Relaxed structures from a DFT study of an adlayer of atomic O on Si-terminated hexagonal MoSi2(10-11)

They can include metastable forms and reference structures, such as a clean host or a free molecule. Learned potentials proposed many of the starting structures, and made any amorphous part.

A slab (Mo18OSi42), relaxed in rev-vdW-DF2 with the first 27 atoms held:
61
Lattice="10.3614 0 0 -1.1248 10.3002 0 0 0 22.5" pbc="T T F"
Si 4.466 0.665 6
Si 9.451 2.389 6.018
Si 7.545 4.098 6
Si 2.169 5.822 6.018
Si 0.262 7.532 6
Si 5.248 9.255 6.018
Si 1.502 1.751 6.596
Si 4.58 5.184 6.596
Si 7.659 8.617 6.596
Si 7.383 1.099 7.139
Mo 5.476 2.832 7.148
Si 0.1 4.532 7.139
Mo 8.555 6.265 7.148
Si 3.179 7.965 7.139
Mo 1.273 9.699 7.148
Mo 9.818 0.487 7.717
Mo 2.536 3.92 7.717
Mo 5.614 7.354 7.717
Si 3.408 1.566 8.296
Mo 8.417 3.292 8.287
Si 6.487 4.999 8.296
Mo 1.134 6.726 8.287
Si -0.796 8.433 8.296
Mo 4.213 10.159 8.287
Si 0.491 2.657 8.839
Si 3.57 6.09 8.839
Si 6.649 9.524 8.839
Si 1.392 0.377 9.375
Si 6.366 2.107 9.429
Si 4.468 3.803 9.377
Si 9.439 5.541 9.427
Si 7.547 7.24 9.375
Si 2.156 8.97 9.431
Si 8.765 1.477 10.075
Si 1.473 4.92 10.077
Si 4.562 8.348 10.089
Mo 2.345 2.557 10.493
Mo 5.423 5.992 10.474
Mo 8.498 9.421 10.474
Si 4.277 0.837 10.566
Si 7.351 4.273 10.588
Si 0.073 7.712 10.596
Mo 6.708 0.187 11.165
Mo 9.766 3.631 11.172
Mo 2.507 7.063 11.196
Mo 5.259 3.049 11.624
Mo 8.345 6.487 11.615
Mo 1.058 9.925 11.623
Si 0.276 1.246 11.801
Si 3.426 4.728 11.795
Si 6.479 8.144 11.833
Si 7.653 2.403 12.234
Si 3.458 9.3 12.238
Si 0.37 5.846 12.271
Si 1.445 3.55 12.731
Si 8.764 0.011 12.834
Si 6.316 5.167 12.831
Si 4.587 6.885 12.831
Si 9.374 8.616 12.83
Si 3.267 1.729 12.881
O 2.149 2.602 13.913

A slab (Mo18OSi42), relaxed in rev-vdW-DF2 with the first 27 atoms held:
61
Lattice="10.3614 0 0 -1.1248 10.3002 0 0 0 22.5" pbc="T T F"
Si 4.466 0.665 6
Si 9.451 2.389 6.018
Si 7.545 4.098 6
Si 2.169 5.822 6.018
Si 0.262 7.532 6
Si 5.248 9.255 6.018
Si 1.502 1.751 6.596
Si 4.58 5.184 6.596
Si 7.659 8.617 6.596
Si 7.383 1.099 7.139
Mo 5.476 2.832 7.148
Si 0.1 4.532 7.139
Mo 8.555 6.265 7.148
Si 3.179 7.965 7.139
Mo 1.273 9.699 7.148
Mo 9.818 0.487 7.717
Mo 2.536 3.92 7.717
Mo 5.614 7.354 7.717
Si 3.408 1.566 8.296
Mo 8.417 3.292 8.287
Si 6.487 4.999 8.296
Mo 1.134 6.726 8.287
Si -0.796 8.433 8.296
Mo 4.213 10.159 8.287
Si 0.491 2.657 8.839
Si 3.57 6.09 8.839
Si 6.649 9.524 8.839
Si 1.39 0.371 9.367
Si 6.366 2.105 9.416
Si 4.472 3.806 9.375
Si 9.445 5.54 9.443
Si 7.553 7.228 9.395
Si 2.153 8.97 9.421
Si 8.772 1.472 10.077
Si 1.48 4.909 10.068
Si 4.547 8.347 10.067
Mo 2.349 2.556 10.478
Mo 5.442 5.995 10.483
Mo 8.491 9.407 10.483
Si 4.269 0.826 10.579
Si 7.353 4.256 10.564
Si 0.07 7.696 10.596
Mo 6.699 0.213 11.175
Mo 9.8 3.586 11.173
Mo 2.505 7.055 11.154
Mo 5.253 3.048 11.626
Mo 1.061 9.918 11.604
Mo 8.345 6.492 11.716
Si 0.334 1.262 11.821
Si 3.327 4.693 11.829
Si 6.426 8.183 11.773
Si 7.674 2.408 12.227
Si 0.408 5.824 12.245
Si 3.448 9.275 12.253
Si 3.22 1.722 12.829
Si 4.495 6.925 12.841
Si -0.925 8.65 12.829
Si 7.607 10.281 12.834
Si 1.489 3.429 12.853
Si 5.963 5.051 12.911
O 7.456 5.605 13.325

A slab (Mo18OSi42), relaxed in rev-vdW-DF2 with the first 27 atoms held:
61
Lattice="10.3614 0 0 -1.1248 10.3002 0 0 0 22.5" pbc="T T F"
Si 4.466 0.665 6
Si 9.451 2.389 6.018
Si 7.545 4.098 6
Si 2.169 5.822 6.018
Si 0.262 7.532 6
Si 5.248 9.255 6.018
Si 1.502 1.751 6.596
Si 4.58 5.184 6.596
Si 7.659 8.617 6.596
Si 7.383 1.099 7.139
Mo 5.476 2.832 7.148
Si 0.1 4.532 7.139
Mo 8.555 6.265 7.148
Si 3.179 7.965 7.139
Mo 1.273 9.699 7.148
Mo 9.818 0.487 7.717
Mo 2.536 3.92 7.717
Mo 5.614 7.354 7.717
Si 3.408 1.566 8.296
Mo 8.417 3.292 8.287
Si 6.487 4.999 8.296
Mo 1.134 6.726 8.287
Si -0.796 8.433 8.296
Mo 4.213 10.159 8.287
Si 0.491 2.657 8.839
Si 3.57 6.09 8.839
Si 6.649 9.524 8.839
Si 1.389 0.378 9.375
Si 6.36 2.103 9.434
Si 4.479 3.8 9.359
Si 9.435 5.542 9.437
Si 7.554 7.236 9.373
Si 2.149 8.992 9.422
Si 8.754 1.462 10.063
Si 1.454 4.922 10.129
Si 4.552 8.354 10.078
Mo 2.344 2.575 10.476
Mo 5.438 6.001 10.458
Mo 8.505 9.415 10.473
Si 4.264 0.864 10.618
Si 7.352 4.279 10.591
Si 0.075 7.692 10.638
Mo 9.765 3.576 11.145
Mo 2.518 7.08 11.148
Mo 6.7 0.18 11.18
Mo 5.247 3.077 11.633
Mo 8.343 6.495 11.617
Mo 1.052 9.947 11.628
Si 3.466 4.769 11.676
Si 0.269 1.246 11.791
Si 6.476 8.137 11.796
Si 7.645 2.41 12.228
Si 3.454 9.282 12.228
Si 0.328 5.725 12.335
Si 6.334 5.196 12.837
Si 4.526 6.836 12.813
Si 9.389 8.592 12.84
Si 7.627 10.274 12.83
Si 3.109 1.853 12.899
Si 1.239 3.382 12.951
O 1.214 4.956 13.605

A slab (Mo18OSi42), relaxed in rev-vdW-DF2 with the first 27 atoms held:
61
Lattice="10.3614 0 0 -1.1248 10.3002 0 0 0 22.5" pbc="T T F"
Si 4.466 0.665 6
Si 9.451 2.389 6.018
Si 7.545 4.098 6
Si 2.169 5.822 6.018
Si 0.262 7.532 6
Si 5.248 9.255 6.018
Si 1.502 1.751 6.596
Si 4.58 5.184 6.596
Si 7.659 8.617 6.596
Si 7.383 1.099 7.139
Mo 5.476 2.832 7.148
Si 0.1 4.532 7.139
Mo 8.555 6.265 7.148
Si 3.179 7.965 7.139
Mo 1.273 9.699 7.148
Mo 9.818 0.487 7.717
Mo 2.536 3.92 7.717
Mo 5.614 7.354 7.717
Si 3.408 1.566 8.296
Mo 8.417 3.292 8.287
Si 6.487 4.999 8.296
Mo 1.134 6.726 8.287
Si -0.796 8.433 8.296
Mo 4.213 10.159 8.287
Si 0.491 2.657 8.839
Si 3.57 6.09 8.839
Si 6.649 9.524 8.839
Si 1.392 0.371 9.367
Si 6.352 2.092 9.425
Si 4.465 3.809 9.352
Si 9.448 5.549 9.42
Si 7.544 7.245 9.38
Si 2.167 8.965 9.433
Si 8.769 1.471 10.071
Si 1.49 4.921 10.083
Si 4.579 8.347 10.108
Mo 2.341 2.559 10.477
Si 7.35 4.269 10.524
Mo 5.433 5.975 10.495
Mo 8.5 9.424 10.479
Si 4.274 0.843 10.578
Si 0.088 7.712 10.592
Mo 6.71 0.211 11.215
Mo 9.777 3.643 11.153
Mo 2.521 7.065 11.209
Mo 5.2 3.021 11.573
Mo 8.364 6.491 11.603
Mo 1.049 9.934 11.604
Si 3.369 4.697 11.821
Si 0.292 1.287 11.861
Si 6.463 8.14 11.868
Si 0.394 5.839 12.233
Si 3.452 9.329 12.248
Si 7.618 2.522 12.284
Si 3.176 1.737 12.844
Si 1.45 3.439 12.825
Si 9.39 8.609 12.823
Si 8.792 0.029 12.857
Si 4.628 6.794 12.855
Si 6.546 5.31 12.962
O 6.553 3.585 13.292

A slab (Mo18O4Si42), relaxed in rev-vdW-DF2 with the first 27 atoms held:
64
Lattice="10.3614 0 0 -1.1248 10.3002 0 0 0 22.5" pbc="T T F"
Si 4.466 0.665 6
Si 9.451 2.389 6.018
Si 7.545 4.098 6
Si 2.169 5.822 6.018
Si 0.262 7.532 6
Si 5.248 9.255 6.018
Si 1.502 1.751 6.596
Si 4.58 5.184 6.596
Si 7.659 8.617 6.596
Si 7.383 1.099 7.139
Mo 5.476 2.832 7.148
Si 0.1 4.532 7.139
Mo 8.555 6.265 7.148
Si 3.179 7.965 7.139
Mo 1.273 9.699 7.148
Mo 9.818 0.487 7.717
Mo 2.536 3.92 7.717
Mo 5.614 7.354 7.717
Si 3.408 1.566 8.296
Mo 8.417 3.292 8.287
Si 6.487 4.999 8.296
Mo 1.134 6.726 8.287
Si -0.796 8.433 8.296
Mo 4.213 10.159 8.287
Si 0.491 2.657 8.839
Si 3.57 6.09 8.839
Si 6.649 9.524 8.839
Si 1.384 0.364 9.374
Si 6.349 2.091 9.428
Si 4.47 3.813 9.351
Si 9.446 5.536 9.421
Si 7.551 7.239 9.386
Si 2.169 8.97 9.419
Si 8.752 1.481 10.077
Si 1.494 4.905 10.063
Si 4.568 8.353 10.079
Mo 2.341 2.546 10.479
Si 7.337 4.27 10.51
Mo 5.431 5.98 10.509
Si 0.093 7.702 10.534
Mo 8.483 9.42 10.532
Si 4.292 0.846 10.583
Mo 6.68 0.19 11.185
Mo 9.77 3.627 11.175
Mo 2.509 7.054 11.185
Mo 5.23 3.032 11.567
Mo 8.369 6.481 11.637
Mo 1.077 9.889 11.603
Si 0.441 1.357 11.825
Si 3.347 4.67 11.779
Si 6.468 8.122 11.777
Si 0.405 5.836 12.208
Si 3.45 9.279 12.248
Si 7.655 2.604 12.37
Si 4.537 6.906 12.741
Si 8.996 0.034 12.798
Si 3.214 1.702 12.85
Si 1.529 3.454 12.878
Si -0.782 8.465 12.893
Si 6.6 5.317 13.012
O 7.776 1.097 13.237
O 6.61 3.617 13.35
O 5.308 5.951 13.917
O 8.498 9.381 13.967

A slab (Mo18O4Si42), relaxed in rev-vdW-DF2 with the first 27 atoms held:
64
Lattice="10.3614 0 0 -1.1248 10.3002 0 0 0 22.5" pbc="T T F"
Si 4.466 0.665 6
Si 9.451 2.389 6.018
Si 7.545 4.098 6
Si 2.169 5.822 6.018
Si 0.262 7.532 6
Si 5.248 9.255 6.018
Si 1.502 1.751 6.596
Si 4.58 5.184 6.596
Si 7.659 8.617 6.596
Si 7.383 1.099 7.139
Mo 5.476 2.832 7.148
Si 0.1 4.532 7.139
Mo 8.555 6.265 7.148
Si 3.179 7.965 7.139
Mo 1.273 9.699 7.148
Mo 9.818 0.487 7.717
Mo 2.536 3.92 7.717
Mo 5.614 7.354 7.717
Si 3.408 1.566 8.296
Mo 8.417 3.292 8.287
Si 6.487 4.999 8.296
Mo 1.134 6.726 8.287
Si -0.796 8.433 8.296
Mo 4.213 10.159 8.287
Si 0.491 2.657 8.839
Si 3.57 6.09 8.839
Si 6.649 9.524 8.839
Si 1.394 0.36 9.361
Si 6.349 2.11 9.437
Si 4.471 3.816 9.366
Si 9.447 5.548 9.423
Si 7.559 7.233 9.352
Si 2.158 8.974 9.444
Si 8.736 1.489 10.139
Si 1.483 4.905 10.058
Si 4.519 8.342 10.121
Mo 2.353 2.551 10.459
Mo 5.445 5.995 10.474
Mo 8.518 9.416 10.465
Si 4.296 0.848 10.623
Si 7.364 4.276 10.578
Si 0.099 7.713 10.584
Mo 6.748 0.161 11.153
Mo 9.802 3.643 11.158
Mo 2.519 7.013 11.186
Si 0.375 1.349 11.65
Mo 5.26 3.097 11.612
Mo 8.34 6.506 11.632
Si 6.514 8.149 11.589
Mo 1.038 9.943 11.624
Si 3.332 4.65 11.764
Si 0.368 5.883 12.241
Si 7.599 2.495 12.371
Si 3.386 9.314 12.365
Si 1.464 3.38 12.84
Si 3.26 1.744 12.858
Si 6.283 5.218 12.876
Si 9.342 8.67 12.885
Si 4.074 6.991 13.117
Si 8.143 0.145 13.179
O 4.094 8.531 13.742
O 8.247 1.7 13.761
O 5.159 6.044 13.921
O 8.202 9.533 13.879

A slab (Mo18O4Si42), relaxed in rev-vdW-DF2 with the first 27 atoms held:
64
Lattice="10.3614 0 0 -1.1248 10.3002 0 0 0 22.5" pbc="T T F"
Si 4.466 0.665 6
Si 9.451 2.389 6.018
Si 7.545 4.098 6
Si 2.169 5.822 6.018
Si 0.262 7.532 6
Si 5.248 9.255 6.018
Si 1.502 1.751 6.596
Si 4.58 5.184 6.596
Si 7.659 8.617 6.596
Si 7.383 1.099 7.139
Mo 5.476 2.832 7.148
Si 0.1 4.532 7.139
Mo 8.555 6.265 7.148
Si 3.179 7.965 7.139
Mo 1.273 9.699 7.148
Mo 9.818 0.487 7.717
Mo 2.536 3.92 7.717
Mo 5.614 7.354 7.717
Si 3.408 1.566 8.296
Mo 8.417 3.292 8.287
Si 6.487 4.999 8.296
Mo 1.134 6.726 8.287
Si -0.796 8.433 8.296
Mo 4.213 10.159 8.287
Si 0.491 2.657 8.839
Si 3.57 6.09 8.839
Si 6.649 9.524 8.839
Si 1.398 0.371 9.357
Si 6.366 2.113 9.43
Si 4.475 3.794 9.36
Si 9.421 5.521 9.436
Si 7.552 7.246 9.382
Si 2.164 8.981 9.411
Si 8.732 1.476 10.089
Si 1.445 4.905 10.143
Si 4.562 8.358 10.065
Mo 2.367 2.545 10.473
Mo 5.426 6 10.471
Si 0.078 7.69 10.53
Mo 8.507 9.429 10.527
Si 4.285 0.839 10.563
Si 7.372 4.294 10.587
Mo 6.656 0.194 11.163
Mo 9.799 3.544 11.219
Mo 2.517 7.062 11.151
Mo 5.269 3.066 11.623
Si 3.453 4.753 11.637
Mo 8.348 6.487 11.615
Mo 1.079 9.905 11.616
Si 0.381 1.262 11.656
Si 6.375 8.043 11.828
Si 3.447 9.298 12.216
Si 7.623 2.454 12.322
Si 0.338 5.91 12.371
Si 6.327 5.167 12.84
Si 7.691 10.011 12.788
Si 3.197 1.78 12.87
Si 4.496 6.785 12.866
Si -0.695 8.439 12.903
O 7.784 0.936 13.227
Si 0.949 3.553 13.167
O 1.026 5.11 13.742
O 2.087 2.626 13.92
O 8.532 9.271 13.978

A slab (Mo18O4Si42), relaxed in rev-vdW-DF2 with the first 27 atoms held:
64
Lattice="10.3614 0 0 -1.1248 10.3002 0 0 0 22.5" pbc="T T F"
Si 4.466 0.665 6
Si 9.451 2.389 6.018
Si 7.545 4.098 6
Si 2.169 5.822 6.018
Si 0.262 7.532 6
Si 5.248 9.255 6.018
Si 1.502 1.751 6.596
Si 4.58 5.184 6.596
Si 7.659 8.617 6.596
Si 7.383 1.099 7.139
Mo 5.476 2.832 7.148
Si 0.1 4.532 7.139
Mo 8.555 6.265 7.148
Si 3.179 7.965 7.139
Mo 1.273 9.699 7.148
Mo 9.818 0.487 7.717
Mo 2.536 3.92 7.717
Mo 5.614 7.354 7.717
Si 3.408 1.566 8.296
Mo 8.417 3.292 8.287
Si 6.487 4.999 8.296
Mo 1.134 6.726 8.287
Si -0.796 8.433 8.296
Mo 4.213 10.159 8.287
Si 0.491 2.657 8.839
Si 3.57 6.09 8.839
Si 6.649 9.524 8.839
Si 1.391 0.382 9.363
Si 6.364 2.097 9.433
Si 4.483 3.803 9.371
Si 9.444 5.539 9.431
Si 7.548 7.229 9.37
Si 2.154 8.987 9.418
Si 8.77 1.464 10.063
Si 1.443 4.921 10.119
Si 4.535 8.363 10.114
Mo 2.36 2.558 10.473
Si 7.385 4.272 10.542
Mo 5.417 6.002 10.521
Mo 8.518 9.412 10.465
Si 4.292 0.856 10.564
Si 0.085 7.706 10.588
Mo 2.472 7.069 11.142
Mo 6.717 0.163 11.209
Mo 9.81 3.575 11.173
Mo 5.269 3.05 11.637
Si 3.389 4.685 11.639
Mo 8.353 6.48 11.611
Mo 1.077 9.954 11.598
Si 6.566 8.183 11.747
Si 0.271 1.224 11.765
Si 7.661 2.434 12.238
Si 3.43 9.345 12.331
Si 0.332 5.907 12.36
Si 4.577 6.588 12.79
Si -0.929 8.574 12.838
Si 3.167 1.82 12.853
Si 6.581 5.028 12.915
Si 7.705 10.267 12.858
Si 0.949 3.579 13.143
O 3.561 7.828 13.236
O 1.004 5.125 13.75
O 2.046 2.625 13.921
O 5.425 5.849 13.975

A slab (Mo18O10Si42), relaxed in rev-vdW-DF2 with the first 27 atoms held:
70
Lattice="10.3614 0 0 -1.1248 10.3002 0 0 0 22.5" pbc="T T F"
Si 4.466 0.665 6
Si 9.451 2.389 6.018
Si 7.545 4.098 6
Si 2.169 5.822 6.018
Si 0.262 7.532 6
Si 5.248 9.255 6.018
Si 1.502 1.751 6.596
Si 4.58 5.184 6.596
Si 7.659 8.617 6.596
Si 7.383 1.099 7.139
Mo 5.476 2.832 7.148
Si 0.1 4.532 7.139
Mo 8.555 6.265 7.148
Si 3.179 7.965 7.139
Mo 1.273 9.699 7.148
Mo 9.818 0.487 7.717
Mo 2.536 3.92 7.717
Mo 5.614 7.354 7.717
Si 3.408 1.566 8.296
Mo 8.417 3.292 8.287
Si 6.487 4.999 8.296
Mo 1.134 6.726 8.287
Si -0.796 8.433 8.296
Mo 4.213 10.159 8.287
Si 0.491 2.657 8.839
Si 3.57 6.09 8.839
Si 6.649 9.524 8.839
Si 1.404 0.381 9.334
Si 4.489 3.803 9.346
Si 7.557 7.239 9.314
Si 6.349 2.085 9.44
Si 9.428 5.52 9.419
Si 2.154 8.99 9.425
Si 8.73 1.45 10.105
Si 1.444 4.918 10.139
Si 4.501 8.358 10.129
Mo 2.358 2.583 10.535
Si 7.337 4.252 10.53
Si 0.069 7.672 10.525
Mo 8.558 9.4 10.471
Si 4.307 0.838 10.555
Mo 5.408 6.031 10.555
Mo 9.77 3.57 11.105
Mo 2.417 7.089 11.069
Mo 6.759 0.126 11.172
Si 0.335 1.3 11.614
Mo 5.257 3.027 11.59
Mo 8.325 6.486 11.565
Si 6.515 8.142 11.58
Mo 1.016 9.932 11.599
Si 3.462 4.724 11.688
Si 3.488 9.37 12.449
Si 7.741 2.549 12.495
Si 0.302 5.958 12.45
Si 1.19 3.422 12.919
Si 3.482 1.868 12.994
Si 6.743 5.297 13.047
O 3.141 5.891 12.963
Si 4.565 6.794 13.019
Si -0.806 8.758 12.95
Si 8.263 0.06 13.114
O 3.552 0.175 13.346
O 6.671 3.631 13.367
O -0.698 7.093 13.355
O 0.88 4.897 13.641
O 4.084 8.272 13.604
O 8.341 1.574 13.775
O 2.199 2.512 13.906
O 8.284 9.401 13.863
O 5.611 6.013 14.05

A slab (Mo18O10Si42), relaxed in rev-vdW-DF2 with the first 27 atoms held:
70
Lattice="10.3614 0 0 -1.1248 10.3002 0 0 0 22.5" pbc="T T F"
Si 4.466 0.665 6
Si 9.451 2.389 6.018
Si 7.545 4.098 6
Si 2.169 5.822 6.018
Si 0.262 7.532 6
Si 5.248 9.255 6.018
Si 1.502 1.751 6.596
Si 4.58 5.184 6.596
Si 7.659 8.617 6.596
Si 7.383 1.099 7.139
Mo 5.476 2.832 7.148
Si 0.1 4.532 7.139
Mo 8.555 6.265 7.148
Si 3.179 7.965 7.139
Mo 1.273 9.699 7.148
Mo 9.818 0.487 7.717
Mo 2.536 3.92 7.717
Mo 5.614 7.354 7.717
Si 3.408 1.566 8.296
Mo 8.417 3.292 8.287
Si 6.487 4.999 8.296
Mo 1.134 6.726 8.287
Si -0.796 8.433 8.296
Mo 4.213 10.159 8.287
Si 0.491 2.657 8.839
Si 3.57 6.09 8.839
Si 6.649 9.524 8.839
Si 1.392 0.375 9.348
Si 4.475 3.807 9.321
Si 7.547 7.248 9.335
Si 6.347 2.085 9.405
Si 9.447 5.543 9.412
Si 2.132 8.948 9.435
Si 8.723 1.473 10.093
Si 1.428 4.927 10.117
Si 4.528 8.357 10.11
Si 4.28 0.806 10.519
Mo 2.359 2.578 10.523
Si 7.333 4.231 10.484
Mo 5.449 5.995 10.519
Mo 8.495 9.427 10.508
Si 0.069 7.682 10.651
Mo 6.675 0.188 11.125
Mo 9.767 3.588 11.24
Mo 2.512 7.006 11.188
Mo 5.256 3.038 11.569
Si 3.421 4.695 11.589
Mo 8.264 6.42 11.562
Mo 1.069 9.948 11.604
Si 0.322 1.261 11.685
Si 6.479 8.146 11.697
Si 7.675 2.501 12.421
O 9.714 5.335 12.522
Si 3.546 9.378 12.487
Si 7.685 9.986 12.817
Si 1.417 3.402 12.943
Si 6.431 5.249 12.941
Si 3.579 1.829 12.995
Si 0.793 6.157 12.952
Si 4.232 6.91 12.999
O 7.822 0.976 13.271
Si -0.276 8.811 13.338
O 3.624 0.164 13.357
O 6.625 3.572 13.355
O 4.186 8.405 13.737
O 1.429 4.841 13.789
O 2.312 2.393 13.939
O 5.207 5.891 13.916
O 0.079 7.326 13.963
O 8.637 9.343 14.029

A slab (Mo18O10Si42), relaxed in rev-vdW-DF2 with the first 27 atoms held:
70
Lattice="10.3614 0 0 -1.1248 10.3002 0 0 0 22.5" pbc="T T F"
Si 4.466 0.665 6
Si 9.451 2.389 6.018
Si 7.545 4.098 6
Si 2.169 5.822 6.018
Si 0.262 7.532 6
Si 5.248 9.255 6.018
Si 1.502 1.751 6.596
Si 4.58 5.184 6.596
Si 7.659 8.617 6.596
Si 7.383 1.099 7.139
Mo 5.476 2.832 7.148
Si 0.1 4.532 7.139
Mo 8.555 6.265 7.148
Si 3.179 7.965 7.139
Mo 1.273 9.699 7.148
Mo 9.818 0.487 7.717
Mo 2.536 3.92 7.717
Mo 5.614 7.354 7.717
Si 3.408 1.566 8.296
Mo 8.417 3.292 8.287
Si 6.487 4.999 8.296
Mo 1.134 6.726 8.287
Si -0.796 8.433 8.296
Mo 4.213 10.159 8.287
Si 0.491 2.657 8.839
Si 3.57 6.09 8.839
Si 6.649 9.524 8.839
Si 1.398 0.366 9.326
Si 4.488 3.811 9.312
Si 6.358 2.109 9.411
Si 7.569 7.223 9.371
Si 2.142 8.953 9.426
Si 9.44 5.529 9.452
Si 8.725 1.477 10.076
Si 1.428 4.888 10.11
Si 4.516 8.342 10.105
Si 4.277 0.798 10.504
Mo 2.378 2.532 10.473
Si 7.395 4.273 10.538
Mo 8.502 9.422 10.523
Mo 5.487 5.963 10.563
Si 0.084 7.682 10.556
Mo 6.648 0.203 11.128
Mo 9.801 3.503 11.207
Mo 2.524 6.997 11.158
Si 3.412 4.702 11.539
Si 0.35 1.237 11.635
Mo 5.202 3.021 11.554
Si 6.453 8.168 11.623
Mo 1.073 9.936 11.594
Mo 8.389 6.503 11.678
Si 7.644 2.595 12.439
Si 3.526 9.489 12.528
Si 0.585 6.092 12.583
Si 7.561 10.04 12.776
Si 3.363 1.9 12.919
Si 6.124 5.191 13.047
Si 0.999 3.511 13.111
Si 3.967 6.952 13.124
Si -0.537 8.806 13.083
O 7.768 1.063 13.253
O 3.533 0.252 13.365
O 6.468 3.514 13.368
O 7.568 5.847 13.392
O -0.496 7.15 13.418
O 1.087 5.014 13.801
O 4.076 8.466 13.789
O 2.136 2.553 13.882
O 4.909 5.874 13.991
O 8.505 9.405 13.979

A slab (Mo18O10Si42), relaxed in rev-vdW-DF2 with the first 27 atoms held:
70
Lattice="10.3614 0 0 -1.1248 10.3002 0 0 0 22.5" pbc="T T F"
Si 4.466 0.665 6
Si 9.451 2.389 6.018
Si 7.545 4.098 6
Si 2.169 5.822 6.018
Si 0.262 7.532 6
Si 5.248 9.255 6.018
Si 1.502 1.751 6.596
Si 4.58 5.184 6.596
Si 7.659 8.617 6.596
Si 7.383 1.099 7.139
Mo 5.476 2.832 7.148
Si 0.1 4.532 7.139
Mo 8.555 6.265 7.148
Si 3.179 7.965 7.139
Mo 1.273 9.699 7.148
Mo 9.818 0.487 7.717
Mo 2.536 3.92 7.717
Mo 5.614 7.354 7.717
Si 3.408 1.566 8.296
Mo 8.417 3.292 8.287
Si 6.487 4.999 8.296
Mo 1.134 6.726 8.287
Si -0.796 8.433 8.296
Mo 4.213 10.159 8.287
Si 0.491 2.657 8.839
Si 3.57 6.09 8.839
Si 6.649 9.524 8.839
Si 4.481 3.788 9.341
Si 1.389 0.382 9.361
Si 6.368 2.082 9.415
Si 9.436 5.519 9.415
Si 7.547 7.238 9.354
Si 2.156 8.961 9.41
Si 8.759 1.483 10.085
Si 1.464 4.927 10.126
Si 4.556 8.348 10.09
Si 4.28 0.828 10.503
Si 7.354 4.244 10.514
Si 0.066 7.699 10.502
Mo 8.489 9.41 10.529
Mo 2.331 2.592 10.598
Mo 5.4 5.978 10.574
Mo 6.686 0.171 11.139
Mo 2.465 7.112 11.086
Mo 9.743 3.604 11.155
Mo 5.291 2.97 11.532
Mo 8.348 6.455 11.561
Mo 1.064 9.883 11.563
Si 3.513 4.758 11.691
Si 0.378 1.313 11.765
Si 6.543 8.197 11.766
Si 0.354 5.92 12.345
Si 3.49 9.334 12.325
Si 7.685 2.511 12.37
Si 7.886 10.293 12.82
Si 4.891 6.884 12.87
Si 3.624 1.712 12.998
Si 1.843 3.546 13.031
Si 6.793 5.202 13.048
Si -0.511 8.648 13.048
O 0.394 4.39 13.218
O 7.815 1.046 13.312
O 2.921 4.812 13.286
O 3.617 7.872 13.279
O 3.625 0.045 13.355
O 6.69 3.544 13.388
O -0.59 6.982 13.386
O 2.402 2.332 14.02
O 5.613 5.945 14.028
O 8.607 9.349 13.984

A slab (Mo18O12Si42), relaxed in rev-vdW-DF2 with the first 27 atoms held:
72
Lattice="10.3614 0 0 -1.1248 10.3002 0 0 0 22.5" pbc="T T F"
Si 4.466 0.665 6
Si 9.451 2.389 6.018
Si 7.545 4.098 6
Si 2.169 5.822 6.018
Si 0.262 7.532 6
Si 5.248 9.255 6.018
Si 1.502 1.751 6.596
Si 4.58 5.184 6.596
Si 7.659 8.617 6.596
Si 7.383 1.099 7.139
Mo 5.476 2.832 7.148
Si 0.1 4.532 7.139
Mo 8.555 6.265 7.148
Si 3.179 7.965 7.139
Mo 1.273 9.699 7.148
Mo 9.818 0.487 7.717
Mo 2.536 3.92 7.717
Mo 5.614 7.354 7.717
Si 3.408 1.566 8.296
Mo 8.417 3.292 8.287
Si 6.487 4.999 8.296
Mo 1.134 6.726 8.287
Si -0.796 8.433 8.296
Mo 4.213 10.159 8.287
Si 0.491 2.657 8.839
Si 3.57 6.09 8.839
Si 6.649 9.524 8.839
Si 1.393 0.376 9.336
Si 7.577 7.204 9.344
Si 6.351 2.132 9.416
Si 4.468 3.795 9.368
Si 9.459 5.552 9.439
Si 2.133 8.967 9.411
Si 8.695 1.496 10.093
Si 1.447 4.912 10.06
Si 4.511 8.315 10.131
Mo 2.345 2.555 10.492
Si 7.336 4.235 10.544
Si 4.249 0.799 10.572
Mo 5.478 5.949 10.551
Si 0.068 7.606 10.577
Mo 8.458 9.431 10.597
Mo 6.643 0.199 10.992
Mo 2.496 7.018 11.098
Mo 9.733 3.619 11.151
Si 0.285 1.294 11.626
Mo 5.238 2.978 11.63
Si 6.472 8.156 11.583
Mo 1.038 9.951 11.593
Si 3.435 4.764 11.669
Mo 8.351 6.517 11.665
Si 3.305 9.146 12.322
Si 7.688 2.64 12.551
Si 1.549 3.425 12.717
O 6.161 9.199 12.946
Si 6.043 5.369 13.03
Si 7.543 10.176 13.02
Si 2.989 1.369 13.115
O 0.486 4.667 13.085
Si 1.052 6.309 13.057
Si -0.532 8.808 13.086
O 4.496 1.941 13.261
O 6.515 3.705 13.337
O 7.5 6.077 13.381
O -0.397 7.135 13.42
Si 3.501 6.907 13.538
O 8.118 1.353 13.573
O 3.768 8.535 13.827
O 2 2.469 13.976
O 4.821 5.983 14.002
O 8.631 9.458 14.058
O 2.115 6.411 14.348
